Relaxed point defects in SbZrInHf2Rb3CsO12 (P3m1)

Each is one defect in a periodic cell, named by the atoms that it adds and removes. Nearby atoms may have rearranged, and its site needn't be the most stable one. Unless it was free, the lattice is the bulk crystal's, which may come from another functional.

Zr in place of one O atom (Cs3Hf6In3O35Rb9Sb3Zr4, charge +2), loosely relaxed in r2SCAN:
63
Lattice="0 0 10.162 8.8284 5.0971 0 0 10.1941 0" pbc="T T T"
Sb 3.01 5.056 0.022
Sb 0.096 10.114 0.14
Sb 5.462 10.411 0.281
O 1.531 4.215 1.114
O 2.938 6.649 1.215
O 7.528 8.639 1.234
Rb 8.738 11.82 1.248
Rb 2.82 1.716 1.285
O 4.337 4.255 1.251
O 1.387 9.171 1.302
O 4.176 9.473 1.335
O 7.356 14.336 1.277
Rb 5.785 6.622 1.352
O 5.709 11.922 1.381
Zr 2.87 8.338 2.347
Zr 5.852 3.476 2.36
Zr 0.222 3.526 2.473
Rb 2.996 5.073 3.523
Rb 0.007 10.121 3.526
Rb 5.919 10.105 3.477
O 1.505 2.471 3.651
O 0.002 5.066 3.691
O 4.45 7.66 3.704
O 5.874 5.032 3.791
O 1.551 7.574 3.829
O 7.55 7.587 3.778
O 2.898 10.036 3.822
O 4.486 12.731 3.803
O 7.313 12.743 3.86
Hf 5.923 6.782 4.785
Hf 3.019 11.808 4.799
Hf 0.027 6.794 4.9
In 8.804 8.409 5.382
In 2.966 8.477 5.395
In 5.948 13.512 5.409
O 1.686 2.372 6.217
O 0.169 5.231 6.278
O 4.494 7.357 6.257
O 6.021 5.203 6.357
O 1.333 7.57 6.416
O 7.111 7.628 6.351
O 3.099 10.343 6.404
O 4.311 12.63 6.379
O 7.582 12.579 6.485
Rb 5.932 10.253 6.643
Rb 3.03 5.036 6.669
Rb 0.018 10.197 6.817
Hf 5.726 6.652 7.79
Hf 3.057 11.812 7.874
Hf 0.131 6.795 7.955
Cs 0.734 3.356 8.429
O 5.492 8.495 8.596
O 7.686 10.578 8.803
Cs 2.88 8.455 8.904
O 1.622 10.946 8.909
Cs 5.995 13.589 8.901
O 3.161 3.417 9.023
O 4.421 5.848 9.044
O 1.633 5.894 8.993
O 7.32 6.684 9.001
O 4.479 11.153 9.005
O 8.812 13.591 9.076
Zr 7.183 8.707 9.472

Zr in place of one O atom (Cs3Hf6In3O35Rb9Sb3Zr4, charge +4), loosely relaxed in r2SCAN:
63
Lattice="0 0 10.162 8.8284 5.0971 0 0 10.1941 0" pbc="T T T"
Sb 2.963 5.108 0.007
Sb 5.635 10.341 0.379
O 8.506 7.195 0.966
O 1.431 4.327 1.074
O 7.352 4.463 1.129
O 4.314 4.325 1.241
O 2.862 6.767 1.177
O 1.294 9.505 1.238
Rb 2.871 1.775 1.288
O 5.845 11.983 1.319
Rb 8.772 11.955 1.261
Rb 5.632 6.78 1.387
O 4.207 9.512 1.375
Zr 5.861 3.572 2.324
Zr 2.761 8.491 2.318
Zr 0.257 3.445 2.45
Rb 2.937 5.168 3.478
Rb 8.772 5.175 3.471
O 1.512 2.576 3.626
Rb 5.841 10.239 3.615
O 5.862 5.134 3.704
O 7.414 7.765 3.682
O 8.773 10.181 3.667
O 4.487 2.653 3.82
O 1.469 7.693 3.802
O 4.322 7.723 3.764
O 2.852 10.11 3.84
O 7.301 12.867 3.813
Hf 5.869 6.838 4.758
Hf 3.018 11.845 4.85
Hf 8.8 11.916 4.851
In 8.736 8.483 5.322
In 2.932 8.48 5.402
In 5.91 13.5 5.401
O 1.646 2.38 6.149
O 5.929 5.185 6.311
O 0.066 5.259 6.295
O 7.16 7.509 6.324
O 4.547 7.443 6.362
O 1.294 7.529 6.421
O 3.033 10.338 6.468
O 7.509 12.534 6.467
O 4.295 12.551 6.456
Rb 3.013 5.046 6.632
Rb 0.041 10.162 6.699
Rb 5.947 10.109 6.839
Hf 5.771 6.572 7.771
Hf 0.081 6.767 7.928
Hf 3.11 11.766 7.968
Cs 0.707 3.385 8.257
O 1.608 5.917 8.94
O 5.759 8.292 8.901
Cs 2.938 8.467 8.893
Cs 5.965 13.543 8.888
O 3.122 3.382 9.045
O 4.404 5.835 9.001
O 7.481 6.259 9.004
O 1.463 11.005 9.045
O 8.796 13.626 9.008
O 7.667 10.417 9.075
O 4.537 11.003 9.104
Zr 7.414 8.42 9.786
Sb 8.811 5.11 10.116

Zr in place of one O atom (Cs3Hf6In3O35Rb9Sb3Zr4, charge +6), loosely relaxed in r2SCAN:
63
Lattice="0 0 10.162 8.8284 5.0971 0 0 10.1941 0" pbc="T T T"
Sb 5.636 10.107 0.204
Zr 7.185 7.16 0.264
O 7.338 4.961 0.889
O 0.147 1.893 0.95
O 1.492 4.364 1.11
O 2.757 6.772 1.148
O 7.226 9.17 1.076
O 1.353 9.408 1.139
O 5.979 11.774 1.143
Rb 8.764 11.92 1.128
Rb 2.916 1.734 1.229
O 4.306 4.242 1.179
O 4.344 9.315 1.304
Rb 5.164 6.634 1.778
Zr 5.723 3.364 2.319
Zr 2.717 8.511 2.305
Zr 0.17 3.567 2.362
Rb 8.746 5.184 3.33
Rb 2.865 5.136 3.509
Rb 5.847 10.183 3.537
O 4.448 2.575 3.649
O 7.39 7.674 3.613
O 1.408 2.658 3.736
O 1.414 7.73 3.67
O 2.838 10.172 3.74
O 8.757 10.201 3.678
O 7.257 12.832 3.668
O 5.836 5.015 3.752
O 4.265 7.709 3.855
Hf 8.771 11.962 4.688
Hf 2.957 1.725 4.811
Hf 5.917 6.853 4.766
In 3.04 8.638 5.34
In 0.009 3.429 5.353
In 5.942 3.433 5.363
O 1.438 7.667 6.247
O 4.316 2.495 6.316
O 5.933 5.332 6.345
O 0.082 5.375 6.294
O 7.174 7.644 6.286
O 7.604 12.693 6.344
O 1.695 2.505 6.353
O 4.609 7.632 6.4
O 3.057 10.467 6.375
Rb 0.069 0.106 6.543
Rb 3.037 5.099 6.656
Rb 5.991 10.252 6.781
Hf 0.339 6.978 7.636
Hf 5.791 6.772 7.724
Hf 3.023 1.779 7.867
Cs 0.155 3.661 8.609
O 7.578 6.175 8.768
Cs 3.039 8.525 8.826
Cs 5.97 13.594 8.841
O 1.578 6.001 8.889
O 0.023 8.544 8.884
O 1.516 11.051 8.912
O 2.994 3.494 8.961
O 4.595 10.998 9.002
O 4.506 5.969 9.086
O 6.009 8.47 9.166
Sb 0.191 10.125 9.97
Sb 2.94 5.133 10.119

Zr in place of one O atom (Cs3Hf6In3O35Rb9Sb3Zr4, charge -2), loosely relaxed in r2SCAN:
63
Lattice="0 0 10.162 8.8284 5.0971 0 0 10.1941 0" pbc="T T T"
Sb 0.114 10.064 0.048
Sb 5.928 10.16 0.047
Sb 3.023 5.155 0.096
O 7.377 14.425 1.125
O 4.415 4.266 1.19
O 1.583 4.361 1.189
O 3.053 6.738 1.237
O 4.532 9.345 1.179
O 7.346 9.436 1.222
O 5.903 11.834 1.17
Rb 2.921 11.861 1.161
Rb 0.053 6.796 1.335
Rb 5.988 6.799 1.266
O 1.504 9.164 1.311
O 8.809 6.897 1.355
Zr 5.921 13.576 2.225
Zr 0.048 3.443 2.308
Zr 3.049 8.49 2.391
Rb 8.806 5.085 3.348
O 1.657 2.749 3.52
Rb 3.043 5.161 3.5
Rb 5.926 10.229 3.5
O 3.073 10.294 3.453
O 4.509 2.604 3.665
O 5.96 5.055 3.688
O 4.52 7.684 3.711
O 7.39 12.834 3.705
O 0.094 5.169 3.769
O 7.463 7.79 3.784
O 1.625 7.727 3.883
Hf 2.858 1.649 4.642
Hf 5.933 6.785 4.813
Hf 0.028 6.843 4.873
In 5.781 13.513 5.236
In 0.238 3.604 5.275
O 1.171 0.793 5.468
In 2.93 8.795 5.628
O 4.164 12.458 6.217
O 5.699 5.152 6.307
O 7.252 12.356 6.265
O 7.189 7.39 6.374
O 4.639 7.459 6.376
O 8.812 10.475 6.419
O 1.223 7.53 6.491
Rb 8.264 14.551 6.642
Rb 2.945 5.201 6.726
Rb 5.969 10.043 6.721
Zr 0.442 1.64 7.02
Hf 5.84 6.804 7.906
Hf 3.267 1.948 7.983
Hf 0.069 6.633 8.015
O 1.771 11.007 8.403
O 7.572 6.066 8.541
Cs 2.965 8.51 8.941
Cs 5.978 13.602 8.869
O 1.601 5.907 9.049
O 5.948 8.497 9.022
O 7.347 10.937 9.043
O 4.583 11.006 8.999
O 8.789 13.422 9.007
Cs 0.053 3.494 9.149
O 3.026 3.544 9.067
O 4.433 5.906 9.064

Zr in place of one O atom (Cs3Hf6In3O35Rb9Sb3Zr4, charge +3, atomic moments summing to 0.6 μB), loosely relaxed in r2SCAN:
63
Lattice="0 0 10.162 8.8284 5.0971 0 0 10.1941 0" pbc="T T T"
Sb 5.604 10.363 0.366
O 8.623 7.047 0.958
O 1.405 4.319 1.051
O 7.345 4.433 1.144
O 4.299 4.329 1.24
O 2.859 6.755 1.17
O 1.302 9.473 1.235
Rb 2.851 1.773 1.278
Rb 8.753 11.95 1.263
O 5.787 11.998 1.336
Rb 5.646 6.774 1.396
O 4.204 9.505 1.377
Zr 5.856 3.575 2.321
Zr 2.753 8.478 2.312
Zr 0.191 3.434 2.402
Rb 2.911 5.151 3.476
Rb 8.767 5.163 3.471
O 1.479 2.556 3.626
Rb 5.833 10.228 3.609
O 5.845 5.125 3.727
O 7.392 7.741 3.686
O 8.763 10.176 3.656
O 4.469 2.657 3.816
O 1.456 7.682 3.781
O 4.311 7.701 3.781
O 2.844 10.104 3.833
O 7.291 12.856 3.815
Hf 5.866 6.828 4.794
Hf 3.009 11.848 4.83
Hf 8.802 11.908 4.853
In 8.753 8.481 5.283
In 2.943 8.481 5.403
In 5.909 13.515 5.404
O 1.661 2.395 6.156
O 5.938 5.2 6.329
O 0.079 5.255 6.277
O 7.182 7.518 6.326
O 1.309 7.53 6.396
O 4.57 7.469 6.383
O 4.297 12.562 6.442
O 3.038 10.347 6.451
O 7.518 12.537 6.466
Rb 3.035 5.067 6.638
Rb 0.041 10.15 6.699
Rb 5.955 10.114 6.851
Hf 5.819 6.614 7.829
Hf 0.08 6.769 7.951
Hf 3.083 11.789 7.952
Cs 0.646 3.361 8.23
O 1.638 5.918 8.912
Cs 2.949 8.47 8.882
Cs 5.959 13.552 8.885
O 3.1 3.394 9.025
O 4.423 5.835 9.015
O 7.492 6.245 9.014
O 5.785 8.299 8.961
O 7.754 10.481 9.042
O 1.482 10.992 9.009
O 8.797 13.633 9.021
O 4.502 11.03 9.088
Zr 7.466 8.524 9.901
Sb 8.816 5.148 10.136
Sb 2.953 5.099 10.151

Zr in place of one O atom (Cs3Hf6In3O35Rb9Sb3Zr4, charge +5, atomic moments summing to 0.8 μB), loosely relaxed in r2SCAN:
63
Lattice="0 0 10.162 8.8284 5.0971 0 0 10.1941 0" pbc="T T T"
Sb 5.724 10.223 0.119
Zr 7.175 7.157 0.281
O 0.175 1.835 0.939
O 7.32 4.92 0.929
O 1.486 4.372 1.101
O 2.76 6.793 1.134
O 1.361 9.401 1.128
Rb 8.757 11.919 1.139
Rb 2.938 1.745 1.22
O 4.29 4.27 1.182
O 7.263 9.034 1.172
O 4.404 9.377 1.228
O 5.918 11.875 1.233
Rb 5.154 6.656 1.786
Zr 5.742 3.413 2.305
Zr 0.182 3.545 2.346
Zr 2.776 8.566 2.267
Rb 8.772 5.182 3.333
Rb 2.868 5.154 3.5
Rb 5.871 10.201 3.511
O 1.436 2.647 3.715
O 4.467 2.622 3.684
O 7.436 7.668 3.693
O 1.459 7.752 3.668
O 2.874 10.191 3.705
O 8.788 10.21 3.664
O 7.289 12.862 3.679
O 5.846 5.057 3.761
O 4.3 7.748 3.851
Hf 8.797 11.971 4.677
Hf 2.966 1.739 4.803
Hf 5.924 6.854 4.796
In 8.825 8.52 5.341
In 3.033 8.63 5.322
In 5.933 13.618 5.354
O 1.67 2.511 6.325
O 4.302 2.495 6.327
O 5.951 5.304 6.345
O 0.072 5.37 6.286
O 7.165 7.643 6.33
O 1.426 7.664 6.252
O 3.033 10.461 6.345
O 7.592 12.674 6.343
O 4.59 7.592 6.404
Rb 0.06 0.1 6.542
Rb 3.025 5.09 6.652
Rb 5.959 10.239 6.807
Hf 0.315 6.971 7.641
Hf 5.792 6.745 7.747
Hf 2.992 1.778 7.874
Cs 0.123 3.65 8.611
O 7.584 6.105 8.788
Cs 3.05 8.528 8.821
Cs 5.951 13.582 8.84
O 1.555 5.998 8.888
O 0.012 8.527 8.901
O 1.491 11.03 8.888
O 2.957 3.499 8.96
O 4.448 11.05 8.996
O 4.468 5.926 9.061
O 6.012 8.31 9.157
Sb 0.172 10.128 9.977
Sb 2.927 5.137 10.112

Zr in place of one O atom (Cs3Hf6In3O35Rb9Sb3Zr4, charge -1, atomic moments summing to 0.7 μB), loosely relaxed in r2SCAN:
63
Lattice="0 0 10.162 8.8284 5.0971 0 0 10.1941 0" pbc="T T T"
Sb 3.029 5.149 0.096
Sb 0.122 10.057 0.072
Sb 5.935 10.153 0.059
O 7.405 14.435 1.142
O 1.591 4.344 1.186
O 4.426 4.262 1.185
O 3.051 6.737 1.223
O 4.524 9.347 1.155
O 7.347 9.42 1.226
O 5.905 11.83 1.163
Rb 2.928 11.861 1.153
Rb 0.059 6.789 1.333
Rb 5.987 6.795 1.264
O 1.488 9.172 1.314
O 8.824 6.858 1.363
Zr 5.941 13.573 2.223
Zr 0.047 3.431 2.3
Zr 3.049 8.467 2.365
Rb 0.008 10.191 3.407
O 3.073 10.284 3.412
O 1.647 2.735 3.529
Rb 3.046 5.156 3.49
Rb 5.939 10.212 3.489
O 5.964 5.05 3.701
O 4.517 7.682 3.707
O 4.531 12.778 3.678
O 7.396 12.836 3.703
O 0.103 5.156 3.76
O 7.483 7.785 3.796
O 1.631 7.725 3.881
Hf 2.873 11.818 4.563
Hf 5.931 6.789 4.804
Hf 0.02 6.832 4.86
In 5.766 3.331 5.251
In 0.227 3.611 5.268
O 1.243 0.891 5.573
In 2.93 8.773 5.613
O 4.03 2.326 6.222
O 5.702 5.161 6.317
O 7.22 12.369 6.263
O 7.215 7.393 6.363
O 4.649 7.477 6.368
O 8.76 10.472 6.408
O 1.212 7.516 6.479
Rb 8.273 14.538 6.594
Rb 2.942 5.208 6.717
Rb 5.974 10.041 6.712
Zr 0.341 1.654 7.103
Hf 5.829 6.81 7.903
Hf 3.318 1.928 8.038
Hf 0.071 6.628 8.017
O 1.754 11.071 8.377
O 7.572 6.066 8.53
Cs 2.948 8.515 8.927
Cs 6.009 13.62 8.874
O 1.603 5.893 9.047
O 5.944 8.506 9.023
O 4.593 11 8.997
O 8.79 13.426 8.985
O 3.032 3.536 9.064
O 4.432 5.907 9.059
O 7.341 10.933 9.054
Cs 0.043 3.498 9.187

Zr in place of one Cs atom (Cs2Hf6In3O36Rb9Sb3Zr4, charge +3), loosely relaxed in r2SCAN:
63
Lattice="0 0 10.162 8.8284 5.0971 0 0 10.1941 0" pbc="T T T"
O 1.272 4.137 0.869
O 8.734 6.91 1.027
O 7.397 9.203 1.035
O 4.291 4.232 1.148
O 7.395 4.352 1.11
O 2.869 6.697 1.148
O 4.518 9.328 1.113
Rb 0.003 6.81 1.243
O 1.435 9.439 1.152
O 5.952 11.818 1.151
Rb 2.957 11.889 1.24
Rb 5.776 6.734 1.314
Zr 5.869 3.405 2.225
Zr 2.937 8.479 2.226
Zr 0.081 3.445 2.508
Rb 0.004 0.016 3.425
Rb 2.968 5.114 3.429
Rb 5.904 10.19 3.422
O 1.466 2.591 3.719
O 5.886 5.046 3.744
O 0.034 5.068 3.722
O 1.535 7.708 3.714
O 4.372 7.672 3.746
O 2.982 10.132 3.712
O 4.502 12.767 3.712
O 7.324 12.809 3.714
O 7.45 7.696 3.773
Hf 0.009 6.843 4.815
Hf 5.898 6.802 4.804
Hf 2.991 11.875 4.815
In 2.945 8.51 5.33
In 5.903 13.585 5.33
In 8.827 8.494 5.511
O 1.651 2.446 6.351
O 0.003 5.302 6.354
O 5.914 5.286 6.39
O 7.186 7.55 6.389
O 1.308 7.56 6.354
O 4.592 7.571 6.39
O 2.946 10.388 6.362
O 4.261 12.643 6.351
O 7.526 12.642 6.367
Rb 2.932 5.088 6.645
Rb 0.017 0.011 6.677
Rb 5.904 10.2 6.68
Hf 5.813 6.753 7.844
Hf 2.922 1.744 7.896
Hf 0.033 6.754 7.897
Cs 2.952 8.515 8.805
Cs 5.908 13.585 8.805
O 2.911 3.457 8.928
O 1.512 5.891 8.926
O 1.331 1.039 9.026
O 4.386 5.926 8.99
O 7.544 6.272 9.027
O 6.248 8.492 9.035
O 0.001 8.573 8.956
O 7.467 10.794 9.035
O 4.487 11.008 8.953
Zr 8.31 8.209 9.638
Sb 2.895 5.069 10.1
Sb 0.027 10.164 10.131
Sb 5.867 10.233 10.138

Zr in place of one Cs atom (Cs2Hf6In3O36Rb9Sb3Zr4, charge +2, atomic moments summing to 0.8 μB), loosely relaxed in r2SCAN:
63
Lattice="0 0 10.162 8.8284 5.0971 0 0 10.1941 0" pbc="T T T"
O 1.342 4.177 0.914
O 8.768 6.85 1.032
O 7.366 9.264 1.04
O 4.306 4.242 1.142
O 7.384 4.301 1.137
O 2.886 6.705 1.142
O 4.472 9.344 1.139
O 1.438 9.396 1.158
O 5.915 11.839 1.159
Rb 2.945 11.886 1.241
Rb 8.823 11.899 1.242
Rb 5.796 6.744 1.302
Zr 5.865 3.405 2.221
Zr 2.936 8.474 2.221
Zr 0.057 3.429 2.452
Rb 0 0.006 3.417
Rb 2.95 5.102 3.408
Rb 5.891 10.191 3.42
O 1.454 2.58 3.706
O 5.874 5.039 3.749
O 0.018 5.065 3.707
O 1.53 7.694 3.717
O 4.359 7.665 3.75
O 7.429 7.685 3.743
O 2.964 10.123 3.727
O 4.486 12.768 3.716
O 7.307 12.797 3.728
Hf 0.006 6.837 4.807
Hf 5.887 6.796 4.802
Hf 2.982 11.877 4.806
In 2.947 8.509 5.336
In 5.9 13.586 5.335
In 8.824 8.491 5.5
O 1.65 2.454 6.345
O 4.256 2.458 6.345
O 0.011 5.297 6.345
O 7.181 7.546 6.347
O 1.314 7.552 6.347
O 5.922 5.294 6.392
O 4.602 7.575 6.393
O 2.947 10.394 6.362
O 7.531 12.641 6.364
Rb 2.955 5.102 6.657
Rb 0.017 10.199 6.694
Rb 5.901 10.204 6.696
Hf 2.913 1.741 7.907
Hf 0.025 6.746 7.907
Hf 5.867 6.785 7.868
Cs 2.966 8.511 8.806
Cs 5.912 13.601 8.805
O 2.905 3.463 8.928
O 1.514 5.882 8.926
O 1.38 0.973 9.003
O 4.405 5.938 8.986
O 7.561 6.252 9.021
O 6.239 8.517 9.028
O 0.014 8.553 8.956
O 7.431 10.879 9.01
O 4.476 11.027 8.955
Zr 8.374 8.244 9.687
Sb 2.912 5.078 10.102
Sb 0.031 10.141 10.139
Sb 5.852 10.246 10.144

Zr in place of one Rb atom (Cs3Hf6In3O36Rb8Sb3Zr4, charge +3), loosely relaxed in r2SCAN:
63
Lattice="0 0 10.162 8.8284 5.0971 0 0 10.1941 0" pbc="T T T"
Sb 2.915 5.099 -0.001
O 1.513 4.215 1.182
O 4.357 4.298 1.192
Rb 0 6.662 1.172
O 2.886 6.744 1.218
O 7.296 9.326 1.163
O 4.444 9.361 1.166
O 5.849 11.784 1.155
O 7.463 14.344 1.218
Rb 2.879 1.668 1.278
Rb 5.866 6.783 1.262
O 1.239 9.35 1.326
O 8.72 6.435 1.495
Zr 5.744 13.455 2.148
Zr 3.027 8.503 2.25
Zr 8.812 8.495 2.297
Zr 8.575 14.732 2.875
Rb 2.929 5.091 3.48
Rb 5.922 10.232 3.467
O 7.469 12.957 3.539
O 0.093 5.109 3.723
O 6.62 5.139 3.745
O 1.166 8.255 3.716
O 1.392 2.532 3.776
O 4.55 2.717 3.77
O 4.267 7.6 3.763
O 7.396 7.867 3.793
O 3.065 10.173 3.759
Hf 0.006 6.837 4.833
Hf 2.939 1.711 4.872
Hf 5.976 6.86 4.86
In 0.03 3.422 5.387
In 5.9 3.456 5.354
In 2.987 8.572 5.384
O 5.782 5.319 6.296
O 1.38 7.469 6.255
O 7.524 12.658 6.25
O 1.663 2.488 6.404
O 7.227 7.505 6.393
O 4.643 7.639 6.379
O 2.898 10.421 6.399
O 8.792 10.405 6.378
O 4.269 12.639 6.364
Rb 0.013 0.02 6.591
Rb 2.948 5.104 6.716
Rb 5.89 10.211 6.701
Hf 0.005 6.747 7.931
Hf 5.841 6.809 7.943
Hf 2.968 1.727 7.956
Cs 5.885 3.397 8.783
Cs 2.923 8.492 8.821
Cs 8.821 8.477 8.84
O 2.953 3.448 9.027
O 1.49 5.921 8.995
O 4.355 5.934 9.025
O 7.376 5.914 9.028
O 0.001 8.546 8.952
O 5.877 8.52 8.995
O 4.457 11.007 9.009
O 7.32 11.022 8.984
O 1.441 0.848 9.062
Sb 5.889 10.153 10.121
Sb 8.824 15.284 10.063

Zr in place of one Rb atom (Cs3Hf6In3O36Rb8Sb3Zr4, charge +2, atomic moments summing to 0.9 μB), loosely relaxed in r2SCAN:
63
Lattice="0 0 10.162 8.8284 5.0971 0 0 10.1941 0" pbc="T T T"
Sb 2.914 5.084 0.005
O 1.514 4.214 1.191
O 4.356 4.291 1.194
O 2.891 6.738 1.208
Rb 5.911 6.762 1.238
O 7.295 9.319 1.178
O 4.448 9.353 1.158
O 5.845 11.775 1.154
Rb 8.826 11.773 1.172
Rb 2.833 1.655 1.252
O 7.433 14.31 1.271
O 1.279 9.321 1.359
O 8.736 6.489 1.966
Zr 3.011 8.507 2.235
Zr 5.747 13.447 2.162
Zr 8.815 8.535 2.377
Zr 8.586 14.811 2.821
Rb 2.948 5.126 3.48
Rb 5.885 10.256 3.468
O 7.4 12.938 3.623
O 0.09 5.165 3.717
O 3.029 10.21 3.728
O 4.525 2.726 3.765
O 6.576 5.175 3.75
O 4.266 7.62 3.754
O 1.174 8.246 3.753
O 1.456 2.695 3.857
O 7.355 7.981 3.877
Hf 5.959 6.877 4.846
Hf 8.822 11.955 4.828
Hf 2.958 1.74 4.857
In 5.933 3.461 5.332
In 0.03 3.412 5.432
In 2.957 8.575 5.353
O 5.738 5.318 6.282
O 1.384 7.446 6.273
O 7.524 12.64 6.296
O 4.303 12.65 6.349
O 1.677 2.476 6.427
O 7.216 7.49 6.409
O 4.613 7.65 6.359
O 2.948 10.421 6.365
O 8.787 10.378 6.375
Rb 0.023 10.206 6.497
Rb 2.939 5.087 6.712
Rb 5.896 10.193 6.693
Hf 0.007 6.699 7.906
Hf 5.806 6.805 7.906
Hf 3.017 11.922 7.924
O 7.334 5.878 8.847
Cs 2.94 8.471 8.808
Cs 5.885 13.571 8.791
Cs 0 3.335 8.883
O 0.013 8.493 8.857
O 1.502 10.999 8.891
O 2.96 3.433 9.031
O 1.491 5.891 8.998
O 4.344 5.914 9.023
O 5.883 8.505 8.998
O 4.481 10.989 9.001
O 7.328 10.991 8.991
Sb 0.011 10.153 9.901
Sb 5.895 10.137 10.126

Zr in place of one Sb atom (Cs3Hf6In3O36Rb9Sb2Zr4, charge -1), loosely relaxed in r2SCAN:
63
Lattice="0 0 10.162 8.8284 5.0971 0 0 10.1941 0" pbc="T T T"
O 0.001 1.719 1.233
O 7.345 4.241 1.24
O 1.529 4.298 1.169
O 4.346 4.273 1.168
O 2.958 6.726 1.169
O 1.489 9.337 1.233
O 4.485 9.37 1.169
O 7.304 9.394 1.168
O 5.873 11.823 1.168
Rb 2.926 1.69 1.256
Rb 0 6.817 1.257
Rb 5.903 6.788 1.257
Zr 0.001 3.423 2.223
Zr 5.863 3.386 2.223
Zr 2.965 8.485 2.223
Rb 0.004 0.003 3.442
Rb 2.946 5.1 3.457
Rb 5.888 10.196 3.456
O 4.383 7.667 3.75
O 1.426 2.594 3.756
O 4.452 2.571 3.752
O 5.876 5.036 3.758
O 0.003 5.06 3.75
O 1.535 7.668 3.757
O 7.408 7.69 3.757
O 2.959 10.133 3.756
O 7.299 12.766 3.758
Hf 2.947 1.702 4.824
Hf 0.002 6.793 4.825
Hf 5.884 6.8 4.825
In 0.003 3.392 5.336
In 5.894 3.403 5.336
In 2.939 8.501 5.335
O 1.651 2.468 6.368
O 4.271 2.465 6.351
O 0.002 5.262 6.354
O 5.868 5.294 6.368
O 1.312 7.532 6.365
O 4.558 7.565 6.354
O 7.179 7.564 6.365
O 2.963 10.391 6.367
O 7.517 12.63 6.368
Rb 0.003 0.001 6.71
Rb 2.944 5.097 6.696
Rb 5.888 10.194 6.696
Hf 2.972 1.717 7.932
Hf 0.001 6.761 7.931
Hf 5.856 6.814 7.932
Cs 0.001 3.379 8.817
Cs 5.903 3.409 8.818
Cs 2.926 8.506 8.818
O 1.5 0.866 8.933
O 7.331 5.963 8.931
O 0 8.464 8.93
O 2.958 3.458 8.993
O 1.516 5.906 8.993
O 4.357 5.931 8.993
O 5.872 8.555 8.993
O 4.473 11.028 8.992
O 7.314 11.003 8.993
Zr -0.001 10.193 10.145
Sb 2.944 5.099 10.153
Sb 5.886 10.196 10.153

Zr in place of one In atom (Cs3Hf6In2O36Rb9Sb3Zr4, charge +1), loosely relaxed in r2SCAN:
63
Lattice="0 0 10.162 8.8284 5.0971 0 0 10.1941 0" pbc="T T T"
O 0.001 1.635 1.177
O 1.527 4.28 1.178
O 4.367 4.278 1.16
O 2.946 6.74 1.16
O 1.423 9.372 1.16
O 4.465 9.375 1.163
O 7.303 9.377 1.178
O 5.886 11.837 1.162
O 7.409 14.469 1.163
Rb 0.001 6.802 1.262
Rb 5.881 6.793 1.263
Rb 2.949 11.891 1.263
Zr 0.002 3.396 2.176
Zr 5.886 3.398 2.209
Zr 2.944 8.495 2.21
Rb 2.964 5.11 3.445
Rb 0.003 10.174 3.446
Rb 5.864 10.211 3.446
O 5.894 5.044 3.749
O 1.523 7.668 3.749
O 4.372 7.679 3.749
O 2.939 10.141 3.749
O 7.309 12.766 3.748
O 1.378 2.604 3.783
O 4.459 2.583 3.75
O -0.001 4.987 3.79
O 7.452 7.704 3.791
Hf 2.935 1.705 4.819
Hf 0.002 6.791 4.818
Hf 5.891 6.799 4.817
Zr 0.009 3.395 5.327
In 2.944 8.496 5.34
In 5.886 13.591 5.34
O 7.265 7.592 6.35
O 1.569 2.495 6.355
O 4.213 2.47 6.371
O 0.001 5.204 6.351
O 5.927 5.31 6.372
O 1.305 7.507 6.369
O 4.621 7.576 6.372
O 2.903 10.408 6.372
O 7.522 12.599 6.371
Rb 2.975 5.112 6.704
Rb 0.004 10.158 6.708
Rb 5.854 10.214 6.709
Hf 0.001 6.803 7.959
Hf 5.879 6.792 7.959
Hf 2.952 11.888 7.961
Cs 2.945 8.494 8.81
Cs 5.885 13.591 8.809
Cs 0.004 3.397 8.852
O 1.429 0.827 8.996
O 2.94 3.447 8.995
O 1.513 5.918 8.993
O 4.382 5.927 8.993
O 7.402 5.924 8.996
O 0 8.53 8.994
O 5.89 8.544 8.997
O 4.447 11.024 8.996
O 7.317 11.015 8.995
Sb 2.946 5.099 10.153
Sb 0.001 10.19 10.153
Sb 5.884 10.196 10.155

Sb in place of one O atom (Cs3Hf6In3O35Rb9Sb4Zr3, charge +1), loosely relaxed in r2SCAN:
63
Lattice="0 0 10.162 8.8284 5.0971 0 0 10.1941 0" pbc="T T T"
Sb 2.947 5.058 0.006
Sb 5.913 10.171 0.019
O 7.359 9.345 1.149
O 1.462 9.406 1.145
O 0.045 1.661 1.166
O 1.526 4.243 1.19
O 4.37 4.236 1.167
O 7.44 4.323 1.154
O 2.937 6.693 1.167
O 4.503 9.349 1.17
O 5.942 11.817 1.165
Rb 0.031 6.814 1.283
Rb 5.88 6.769 1.254
Rb 2.969 11.881 1.268
Zr 2.965 8.45 2.191
Zr 8.811 8.494 2.187
Zr 5.956 13.607 2.183
Rb 0.045 10.209 3.436
Rb 5.911 10.178 3.361
Rb 2.942 5.055 3.472
O 5.865 5.026 3.742
O 4.347 7.631 3.709
O 7.322 7.723 3.672
O 3.089 10.02 3.69
O 8.775 10.228 3.697
O 4.7 12.694 3.699
O 7.396 12.881 3.718
O 1.556 7.698 3.761
O 1.782 2.513 3.856
Hf 3.336 11.69 4.732
Hf 5.789 6.778 4.821
Hf 8.827 11.997 4.837
In 5.919 3.449 5.329
In 8.159 8.946 5.285
In 2.922 8.461 5.362
Sb 1.03 2.103 5.812
O 4.281 2.472 6.381
O 5.885 5.305 6.389
O 4.39 7.372 6.368
O 1.244 7.625 6.408
O 6.839 7.74 6.389
O 3.226 10.323 6.395
O 8.786 10.547 6.422
O 7.436 12.617 6.363
Rb 2.895 5.061 6.71
Rb 5.868 10.285 6.818
Rb 8.547 14.966 6.843
Hf 0.008 6.787 8.009
Hf 5.805 6.798 7.952
Hf 3.069 11.836 7.981
Cs 5.897 3.411 8.838
Cs 2.932 8.468 8.828
Cs 8.814 8.478 8.81
O 1.437 11.021 8.902
O 2.938 3.395 8.991
O 1.5 5.883 9.017
O 4.343 5.889 9.013
O 7.385 5.952 9.004
O 5.866 8.537 9.023
O 7.329 11.002 9.033
O 0.004 8.508 9.087
O 4.479 11.015 9.059
Sb 0.024 0.018 10.147
